Relaxed structures from a DFT study of interstitial F at the threading mixed (a+c) dislocation in GaN (P63mc)

They can include metastable forms and reference structures, such as a clean host or a free molecule. Learned potentials proposed many of the starting structures, and made any amorphous part.

The defect in the dipole's cell (FGa336N336, charge +1), relaxed in r2SCAN:
673
Lattice="19.2073 -19.3712 2.4399 18.9034 19.3712 -3.2153 0 0 10.3674" pbc="T T T"
N 21.735 9.215 -1.765
N 17.012 11.977 -1.815
N 23.368 11.995 -1.78
N 20.213 11.977 -1.728
N 15.599 14.825 -1.715
N 18.808 14.756 -1.612
N 21.97 14.762 -1.61
Ga 28.051 7.454 -1.52
Ga 13.729 10.115 -1.51
Ga 15.317 7.27 -1.357
Ga 26.468 10.167 -1.373
N 20.659 17.54 -1.398
N 17.481 17.571 -1.389
Ga 24.923 7.431 -1.207
Ga 16.935 10.1 -1.236
Ga 23.323 10.161 -1.171
Ga 15.429 12.934 -1.233
Ga 24.966 12.92 -1.174
Ga 26.62 4.73 -1.145
Ga 18.565 7.342 -1.125
Ga 21.769 7.391 -1.081
Ga 20.146 10.128 -1.126
Ga 18.633 12.89 -1.081
Ga 21.814 12.908 -1.065
Ga 20.331 4.616 -0.914
Ga 23.502 4.663 -0.95
Ga 17.272 15.694 -0.937
Ga 20.425 15.675 -0.9
Ga 28.594 2.112 -0.816
Ga 25.422 1.952 -0.724
Ga 19.116 18.455 -0.673
Ga 35.347 0.957 -0.604
Ga 32.22 1.235 -0.6
Ga 19.123 1.828 -0.632
Ga 22.274 1.882 -0.65
Ga 30.298 -0.488 -0.534
Ga 24.154 -0.857 -0.36
Ga 27.259 -0.721 -0.424
N 32.58 4.78 -0.393
N 7.091 4.652 -0.265
Ga 12.849 0.541 -0.123
Ga 34.176 3.773 -0.115
N 10.365 4.583 -0.094
Ga 9.889 0.847 0.042
N 8.874 7.408 -0.044
Ga 29.095 -3.251 0.141
Ga 3.585 0.924 0.072
Ga 6.745 0.919 0.055
N 10.545 10.216 0.135
N 29.55 4.813 0.24
N 12.132 7.32 0.249
Ga 16.78 -3.8 0.307
Ga 5.456 3.702 0.278
Ga 8.664 3.67 0.347
N 13.734 4.4 0.425
N 27.987 7.479 0.42
Ga 7.219 6.477 0.468
N 13.776 10.117 0.459
Ga 11.935 3.574 0.574
N 15.351 7.256 0.615
N 26.421 10.189 0.571
N 12.208 -4.772 0.724
F 31.836 -4.521 0.747
Ga 31.19 4.112 0.68
Ga 10.437 6.415 0.663
N 24.899 7.425 0.738
N 16.954 10.099 0.729
N 15.458 12.942 0.732
Ga 15.401 -6.591 0.826
N 26.591 4.703 0.795
N 18.58 7.321 0.837
N 20.142 10.13 0.83
N 23.298 10.17 0.779
N 24.92 12.952 0.774
N 10.655 -7.438 0.88
Ga 31.395 -6.469 0.933
N 17.128 4.495 0.931
Ga 29.613 6.618 0.868
N 21.767 7.378 0.872
Ga 12.108 9.193 0.906
N 18.628 12.911 0.878
N 21.787 12.931 0.888
N 20.356 4.582 1.044
N 23.51 4.637 0.999
Ga 13.687 6.278 1.044
N 17.257 15.725 1.019
N 33.487 -1.683 1.069
N 28.646 2.027 1.134
Ga 28.032 9.281 1.054
Ga 13.82 11.955 1.147
N 20.394 15.711 1.053
N 7.57 -7.385 1.238
Ga 13.849 -4.061 1.183
N 25.453 1.911 1.229
Ga 15.326 9.129 1.229
Ga 12.286 -6.584 1.331
N 9.241 -4.664 1.27
N 32.251 1.293 1.34
N 15.999 1.642 1.349
N 19.15 1.783 1.326
N 22.304 1.846 1.305
Ga 26.51 6.546 1.302
Ga 24.898 9.255 1.342
N 19.079 18.496 1.28
N 30.272 -0.538 1.383
N 35.374 1.02 1.355
Ga 28.193 3.86 1.382
Ga 16.972 6.382 1.42
Ga 18.548 9.182 1.431
Ga 17.013 11.948 1.408
Ga 10.706 -9.239 1.493
N 6.188 -4.604 1.508
Ga 33.433 -3.511 1.542
N 27.263 -0.771 1.515
Ga 23.378 6.492 1.515
Ga 21.743 9.224 1.467
Ga 20.209 11.968 1.501
Ga 23.374 11.993 1.455
Ga 15.655 14.756 1.544
N 11.206 -1.982 1.565
N 21.042 -0.955 1.639
N 24.181 -0.899 1.591
Ga 15.589 3.513 1.583
Ga 20.203 6.448 1.555
Ga 18.806 14.739 1.621
Ga 21.961 14.748 1.623
N 8.073 -1.843 1.693
N 14.754 -1.363 1.699
N 17.88 -1.053 1.711
Ga 18.802 3.652 1.742
Ga 25.121 3.767 1.661
Ga 9.182 -6.502 1.781
N 4.919 -1.825 1.779
Ga 35.169 -0.85 1.794
N 12.829 0.575 1.806
Ga 21.986 3.71 1.758
N 34.145 3.847 1.819
Ga 17.478 17.535 1.839
Ga 20.643 17.518 1.831
Ga 10.843 -3.82 1.851
N 22.979 -3.697 1.908
N 26.133 -3.64 1.896
Ga 32.072 -0.625 1.92
Ga 27.107 1.114 1.944
N 19.846 -3.746 2.001
N 3.612 0.949 2.027
N 6.771 0.948 2.009
N 9.904 0.891 1.993
Ga 23.933 0.978 2.017
Ga 30.396 1.565 2.023
N 23.08 -14.719 2.136
Ga 7.79 -3.703 2.143
N 29.234 -3.467 2.097
Ga 17.652 0.833 2.097
Ga 20.779 0.92 2.062
Ga 33.861 1.992 2.14
N 19.908 -14.724 2.203
N 21.618 -6.486 2.172
N 24.815 -6.45 2.151
N 16.76 -3.882 2.243
Ga 14.649 0.579 2.248
N 5.482 3.729 2.236
N 21.637 -11.98 2.274
N 24.837 -11.962 2.26
N 23.274 -9.223 2.256
N 26.495 -9.195 2.323
N 28.065 -6.41 2.304
Ga 4.669 -3.685 2.274
Ga 25.803 -1.749 2.319
Ga 28.906 -1.468 2.291
N 8.696 3.709 2.309
N 16.789 -14.667 2.389
N 18.481 -11.975 2.431
N 20.096 -9.25 2.353
N 18.472 -6.541 2.36
Ga 19.522 -1.881 2.423
Ga 22.663 -1.825 2.351
Ga 12.877 -1.396 2.405
Ga 9.716 -0.997 2.393
N 7.243 6.5 2.428
Ga 16.375 -2.037 2.526
Ga 3.375 -0.917 2.514
Ga 6.541 -0.923 2.466
N 11.968 3.605 2.533
N 31.058 3.739 2.488
Ga 19.624 -18.453 2.552
N 16.942 -9.262 2.612
Ga 24.586 -4.574 2.626
N 10.47 6.438 2.629
Ga 21.487 -15.682 2.739
N 15.344 -11.942 2.745
Ga 21.451 -4.622 2.667
Ga 27.712 -4.545 2.702
Ga 11.568 1.706 2.724
Ga 8.395 1.825 2.739
Ga 5.228 1.858 2.729
Ga 18.346 -15.683 2.85
Ga 23.23 -7.37 2.829
N 15.344 -6.564 2.764
Ga 18.37 -4.688 2.845
Ga 2.063 1.851 2.755
N 29.554 6.539 2.805
Ga 20.069 -12.922 2.946
Ga 23.231 -12.904 2.861
Ga 21.699 -10.154 2.936
Ga 24.877 -10.122 2.915
Ga 20.084 -7.414 2.939
Ga 26.437 -7.334 2.892
N 31.464 -6.397 2.873
Ga 32.675 4.663 2.857
N 12.132 9.198 2.881
N 13.796 -9.243 3.004
N 13.73 -3.776 3
Ga 7.109 4.622 2.957
N 13.742 6.294 3.022
N 27.984 9.245 2.994
Ga 18.556 -10.169 3.114
Ga 28.095 -10.106 3.055
Ga 10.366 4.536 3.119
N 13.854 11.949 3.11
Ga 16.946 -12.893 3.176
N 12.214 -11.896 3.188
Ga 16.969 -7.446 3.227
Ga 29.717 -7.273 3.199
N 30.239 -3.482 3.186
N 26.456 6.498 3.244
Ga 8.857 7.386 3.172
N 15.357 9.127 3.201
N 12.225 -6.526 3.27
Ga 15.314 -4.727 3.323
N 28.096 3.757 3.321
N 24.87 9.236 3.287
Ga 10.495 10.19 3.346
Ga 15.42 -10.148 3.441
N 10.65 -9.205 3.434
N 33.341 -3.569 3.433
N 16.998 6.364 3.385
N 18.562 9.179 3.39
N 21.736 9.214 3.419
N 17.031 11.96 3.373
N 23.371 11.994 3.404
N 15.536 3.52 3.525
Ga 29.7 4.75 3.49
N 20.194 6.424 3.511
N 23.345 6.46 3.464
Ga 12.088 7.291 3.458
N 20.22 11.974 3.457
N 15.707 14.788 3.491
Ga 13.842 -12.802 3.585
N 25.056 3.717 3.606
N 18.833 14.755 3.58
N 21.98 14.761 3.575
Ga 13.846 -7.448 3.665
N 9.122 -6.459 3.724
Ga 31.671 -4.553 3.707
N 35.142 -0.823 3.746
N 18.766 3.62 3.7
N 21.94 3.667 3.711
Ga 13.759 4.412 3.658
Ga 28.052 7.454 3.665
Ga 13.736 10.088 3.695
N 10.747 -3.735 3.786
Ga 15.32 7.259 3.831
Ga 26.469 10.166 3.811
N 20.668 17.539 3.788
N 17.5 17.564 3.799
Ga 12.277 -10.107 3.861
N 32.089 -0.599 3.852
N 27.027 1.065 3.899
Ga 16.94 10.09 3.95
Ga 12.359 -4.726 3.97
N 17.605 0.791 4.046
N 20.728 0.869 4.014
N 23.872 0.925 3.971
N 30.304 1.377 3.952
Ga 26.619 4.731 4.039
Ga 24.923 7.432 3.977
Ga 23.324 10.161 4.014
Ga 15.438 12.906 3.954
Ga 24.967 12.919 4.01
Ga 10.723 -7.415 4.125
N 7.725 -3.651 4.088
N 33.858 2.075 4.09
Ga 17.085 4.546 4.147
Ga 18.566 7.338 4.06
Ga 21.768 7.392 4.104
Ga 20.148 10.126 4.059
Ga 18.638 12.888 4.103
Ga 21.817 12.907 4.12
N 4.62 -3.644 4.224
N 28.784 -1.507 4.204
N 14.612 0.55 4.18
Ga 23.498 4.668 4.235
N 22.609 -1.881 4.304
N 25.746 -1.805 4.271
Ga 33.504 -1.73 4.308
N 12.823 -1.321 4.34
Ga 20.33 4.615 4.27
Ga 17.288 15.687 4.272
Ga 20.433 15.674 4.288
N 19.471 -1.938 4.376
N 6.484 -0.874 4.421
N 9.659 -0.942 4.352
Ga 28.586 2.105 4.362
N 19.649 -18.42 4.508
Ga 7.598 -7.383 4.48
Ga 9.273 -4.689 4.515
N 16.373 -2.117 4.475
N 3.327 -0.874 4.467
Ga 22.268 1.884 4.534
Ga 25.408 1.969 4.462
Ga 19.123 18.454 4.511
N 21.4 -4.667 4.617
N 24.561 -4.61 4.582
N 27.729 -4.524 4.644
Ga 35.363 0.967 4.586
Ga 32.226 1.24 4.585
Ga 15.976 1.717 4.572
Ga 19.121 1.828 4.553
N 21.506 -15.657 4.692
Ga 6.186 -4.619 4.745
Ga 30.295 -0.486 4.655
N 11.506 1.795 4.682
N 2.017 1.892 4.708
N 5.186 1.901 4.683
N 8.357 1.877 4.695
N 18.351 -15.648 4.799
N 23.242 -12.885 4.815
N 23.213 -7.385 4.783
N 18.292 -4.748 4.788
Ga 11.154 -2.07 4.8
Ga 24.14 -0.856 4.82
Ga 27.201 -0.674 4.799
N 32.572 4.77 4.791
N 20.063 -12.904 4.895
N 21.687 -10.151 4.886
N 24.889 -10.112 4.873
N 20.039 -7.435 4.886
N 26.454 -7.328 4.854
Ga 29.234 -3.329 4.899
Ga 8.044 -1.877 4.921
Ga 14.724 -1.284 4.937
Ga 17.857 -0.992 4.935
Ga 21.011 -0.914 4.869
N 7.092 4.653 4.919
N 28.119 -10.099 5.021
Ga 4.896 -1.847 5.008
N 16.914 -12.873 5.118
N 18.52 -10.17 5.058
Ga 22.945 -3.663 5.14
Ga 26.092 -3.588 5.144
Ga 12.849 0.542 5.06
Ga 34.177 3.774 5.069
N 10.366 4.586 5.09
N 8.871 7.41 5.14
N 16.899 -7.48 5.169
N 29.738 -7.269 5.156
Ga 19.828 -3.707 5.235
Ga 9.891 0.848 5.226
Ga 6.748 0.92 5.239
Ga 18.112 -17.509 5.266
N 15.195 -4.82 5.259
Ga 3.59 0.926 5.256
N 10.526 10.219 5.322
Ga 19.962 -14.757 5.437
Ga 23.116 -14.746 5.366
N 15.361 -10.172 5.382
Ga 21.611 -6.461 5.404
Ga 24.787 -6.421 5.369
N 29.554 4.804 5.429
N 12.13 7.329 5.433
N 13.766 -12.863 5.525
Ga 21.666 -11.991 5.507
Ga 24.845 -11.97 5.487
Ga 23.276 -9.213 5.486
Ga 26.478 -9.18 5.547
Ga 28.022 -6.339 5.516
Ga 16.779 -3.8 5.491
Ga 5.457 3.703 5.462
Ga 8.665 3.672 5.531
Ga 16.862 -14.718 5.63
Ga 20.119 -9.243 5.59
N 13.77 -7.486 5.604
Ga 18.489 -6.515 5.601
N 13.734 4.406 5.61
N 27.988 7.475 5.604
Ga 18.53 -11.994 5.671
N 31.794 -4.559 5.705
Ga 7.218 6.478 5.652
N 13.738 10.177 5.663
N 12.213 -10.142 5.8
Ga 11.936 3.577 5.758
Ga 10.436 6.419 5.846
N 15.342 7.276 5.802
N 26.42 10.188 5.755
Ga 16.987 -9.275 5.854
N 12.208 -4.773 5.907
Ga 31.189 4.088 5.876
N 24.899 7.424 5.923
N 16.94 10.115 5.913
N 15.395 12.955 5.915
Ga 15.404 -11.985 5.987
Ga 15.4 -6.592 6.01
Ga 31.424 -6.491 5.959
N 26.593 4.697 5.98
N 18.577 7.328 6.021
N 20.135 10.135 6.015
N 23.295 10.171 5.963
N 24.915 12.952 5.958
N 10.656 -7.438 6.064
N 17.126 4.502 6.116
Ga 29.613 6.612 6.051
N 21.767 7.379 6.057
Ga 12.094 9.205 6.089
N 18.602 12.914 6.061
N 21.776 12.932 6.072
Ga 13.852 -9.274 6.248
N 20.356 4.584 6.229
N 23.513 4.633 6.185
Ga 13.685 6.287 6.228
Ga 28.031 9.279 6.238
N 17.155 15.716 6.222
N 20.358 15.707 6.241
N 33.538 -1.682 6.255
N 28.646 2.013 6.313
Ga 13.706 12.071 6.315
Ga 12.283 -11.936 6.432
N 7.572 -7.386 6.422
Ga 13.848 -4.062 6.367
N 25.465 1.897 6.421
Ga 15.304 9.164 6.408
Ga 12.286 -6.584 6.515
N 9.242 -4.664 6.454
Ga 33.388 -3.589 6.538
N 35.382 1.016 6.546
N 32.259 1.303 6.523
N 16 1.644 6.532
N 19.151 1.784 6.51
N 22.306 1.845 6.49
Ga 26.51 6.542 6.485
Ga 24.896 9.255 6.526
N 19.058 18.49 6.465
N 30.305 -0.532 6.577
Ga 28.194 3.847 6.565
Ga 16.966 6.393 6.603
Ga 18.537 9.192 6.613
Ga 16.971 11.971 6.587
Ga 23.367 11.995 6.639
Ga 10.706 -9.239 6.677
N 6.192 -4.605 6.692
N 11.207 -1.982 6.749
N 27.301 -0.805 6.744
Ga 20.2 6.451 6.738
Ga 23.378 6.49 6.699
Ga 21.738 9.227 6.651
Ga 20.192 11.974 6.683
Ga 15.436 14.795 6.672
N 21.045 -0.956 6.824
N 24.188 -0.902 6.775
Ga 15.589 3.516 6.767
Ga 25.126 3.758 6.847
Ga 18.743 14.741 6.798
Ga 21.939 14.749 6.806
N 8.075 -1.843 6.877
N 14.755 -1.362 6.883
N 17.881 -1.053 6.896
Ga 18.802 3.655 6.925
Ga 21.987 3.709 6.942
Ga 9.182 -6.502 6.965
Ga 10.843 -3.82 7.036
N 29.379 -3.511 6.998
N 4.923 -1.825 6.963
Ga 35.182 -0.863 6.987
N 12.83 0.576 6.989
N 34.148 3.851 7.002
Ga 17.444 17.53 7.018
Ga 20.627 17.516 7.014
N 22.989 -3.698 7.095
N 26.168 -3.639 7.107
Ga 32.122 -0.616 7.081
Ga 27.129 1.087 7.138
N 18.065 -17.461 7.22
N 19.85 -3.746 7.185
N 3.615 0.95 7.211
N 6.773 0.949 7.193
N 9.905 0.891 7.177
Ga 20.781 0.92 7.246
Ga 23.937 0.974 7.199
Ga 30.38 1.499 7.193
N 23.082 -14.718 7.32
N 24.808 -6.449 7.329
Ga 7.792 -3.703 7.328
Ga 17.653 0.834 7.28
Ga 33.867 1.997 7.325
N 19.911 -14.722 7.386
N 24.838 -11.958 7.445
N 23.273 -9.22 7.44
N 21.617 -6.486 7.356
N 16.76 -3.882 7.427
Ga 28.984 -1.623 7.375
Ga 14.65 0.58 7.432
N 5.484 3.73 7.42
N 21.637 -11.979 7.457
N 20.096 -9.25 7.537
N 26.494 -9.18 7.51
N 18.471 -6.542 7.544
N 28.051 -6.366 7.49
Ga 4.673 -3.685 7.46
Ga 22.669 -1.827 7.535
Ga 25.813 -1.755 7.502
N 8.697 3.71 7.493
N 16.79 -14.666 7.573
N 18.48 -11.974 7.615
Ga 31.115 -4.361 7.573
Ga 19.524 -1.881 7.606
Ga 12.878 -1.396 7.589
Ga 9.717 -0.996 7.577
N 7.246 6.504 7.612
Ga 19.633 -18.449 7.737
Ga 16.376 -2.037 7.709
Ga 3.379 -0.916 7.698
Ga 6.542 -0.922 7.65
N 11.97 3.607 7.717
N 31.065 3.746 7.688
N 16.941 -9.263 7.796
Ga 21.458 -4.622 7.849
Ga 24.61 -4.576 7.801
Ga 27.849 -4.455 7.831
N 10.473 6.442 7.813
Ga 21.489 -15.68 7.923
N 15.341 -11.945 7.929
N 15.343 -6.564 7.948
N 31.311 -6.329 7.925
Ga 11.568 1.706 7.908
Ga 8.396 1.826 7.923
Ga 2.066 1.851 7.939
Ga 5.23 1.859 7.913
Ga 18.349 -15.679 8.034
Ga 23.232 -12.902 8.045
Ga 23.23 -7.367 8.011
Ga 18.372 -4.688 8.028
Ga 32.678 4.671 8.041
N 29.553 6.542 7.988
Ga 20.07 -12.92 8.13
Ga 21.699 -10.153 8.119
Ga 24.878 -10.115 8.097
Ga 20.083 -7.414 8.123
Ga 26.436 -7.307 8.066
Ga 7.111 4.625 8.141
N 12.134 9.204 8.063
Ga 28.087 -10.105 8.238
N 13.795 -9.244 8.188
N 13.73 -3.776 8.184
N 13.743 6.299 8.206
N 27.983 9.246 8.178
Ga 18.555 -10.168 8.297
Ga 10.367 4.538 8.302
N 13.796 12.032 8.296
Ga 16.945 -12.893 8.36
N 12.212 -11.898 8.372
Ga 16.968 -7.447 8.41
Ga 29.681 -7.263 8.352
N 26.456 6.496 8.428
Ga 8.861 7.391 8.357
N 15.349 9.15 8.377
N 12.224 -6.526 8.454
Ga 15.314 -4.727 8.506
N 33.051 -3.574 8.485
N 28.095 3.751 8.505
N 24.869 9.236 8.471
Ga 10.507 10.196 8.534
Ga 15.418 -10.15 8.624
N 10.649 -9.206 8.618
N 16.995 6.372 8.567
N 23.347 6.457 8.648
Ga 12.09 7.294 8.643
N 18.556 9.186 8.573
N 15.537 3.523 8.708
Ga 29.699 4.751 8.668
N 20.193 6.426 8.694
Ga 13.837 -12.809 8.767
Ga 13.845 -7.449 8.849
N 25.063 3.704 8.791
Ga 13.76 4.413 8.841
N 9.12 -6.46 8.908
N 35.098 -0.843 8.939
N 18.766 3.622 8.883
N 21.942 3.665 8.895
Ga 12.276 -10.109 9.045
N 10.745 -3.735 8.97
N 32.076 -0.596 9.023
N 27.061 1.031 9.091
N 30.291 1.361 9.128
Ga 12.357 -4.727 9.154
N 17.607 0.791 9.229
N 20.733 0.868 9.198
N 23.881 0.919 9.155
Ga 10.721 -7.416 9.309
N 7.719 -3.652 9.273
N 33.849 2.076 9.274
Ga 17.085 4.549 9.329
N 4.606 -3.645 9.409
N 28.902 -1.685 9.361
N 14.612 0.551 9.364
N 22.622 -1.881 9.489
N 25.77 -1.814 9.455
Ga 33.434 -1.794 9.451
N 12.823 -1.321 9.524
N 9.656 -0.943 9.536
N 19.476 -1.938 9.56
N 6.48 -0.875 9.605
N 19.654 -18.42 9.692
Ga 7.595 -7.383 9.664
Ga 9.269 -4.689 9.699
N 16.375 -2.117 9.659
N 3.317 -0.876 9.652
N 21.407 -4.667 9.8
N 24.576 -4.62 9.759
N 27.844 -4.501 9.848
Ga 15.977 1.717 9.756
N 21.508 -15.656 9.876
Ga 6.178 -4.618 9.929
N 11.505 1.793 9.865
N 2.011 1.89 9.892
N 5.182 1.899 9.867
N 8.355 1.876 9.879
N 18.354 -15.647 9.984
N 23.244 -12.883 9.999
N 23.219 -7.384 9.968
N 26.468 -7.315 10.036
N 18.295 -4.747 9.971
Ga 11.153 -2.07 9.983
N 20.064 -12.903 10.079
N 21.689 -10.15 10.07
N 24.893 -10.107 10.056
N 20.042 -7.434 10.07
Ga 8.041 -1.877 10.104
Ga 14.726 -1.283 10.121
Ga 17.86 -0.991 10.119
Ga 21.018 -0.915 10.052
N 18.522 -10.168 10.242
N 28.127 -10.087 10.207
Ga 4.889 -1.848 10.192
N 16.916 -12.871 10.302
Ga 22.953 -3.665 10.322
Ga 26.089 -3.592 10.309
N 16.901 -7.479 10.352
N 29.779 -7.231 10.358
N 15.196 -4.819 10.442
Ga 19.832 -3.707 10.418
Ga 18.116 -17.509 10.451
Ga 23.118 -14.745 10.549
Ga 19.963 -14.757 10.621
N 15.363 -10.17 10.565
Ga 21.614 -6.462 10.588
Ga 24.794 -6.426 10.56
N 13.768 -12.857 10.707
Ga 21.667 -11.99 10.69
Ga 24.847 -11.968 10.67
Ga 23.277 -9.212 10.669
Ga 26.482 -9.176 10.729
Ga 28.045 -6.358 10.712
Ga 16.864 -14.716 10.813
Ga 20.121 -9.242 10.773
N 13.771 -7.485 10.788
Ga 18.491 -6.514 10.785
Ga 18.531 -11.993 10.854
N 12.213 -10.141 10.984
Ga 16.988 -9.274 11.037
Ga 15.406 -11.982 11.17
Ga 13.852 -9.274 11.431
Ga 12.283 -11.935 11.615
N 18.055 -17.467 12.404
